Relaxed crystal structures

CaMoO3 (Imma), relaxed in PBEsol:
{"group": "Imma", "cell": {"a": 5.513, "b": 7.685, "c": 5.504}, "sites": [["Ca", "4e", 0, 0.25, 0.5168], ["Mo", "4a", 0, 0, 0], ["O", "4e", 0, 0.25, 0.0873], ["O", "8g", 0.25, 0.9529, 0.25]]}
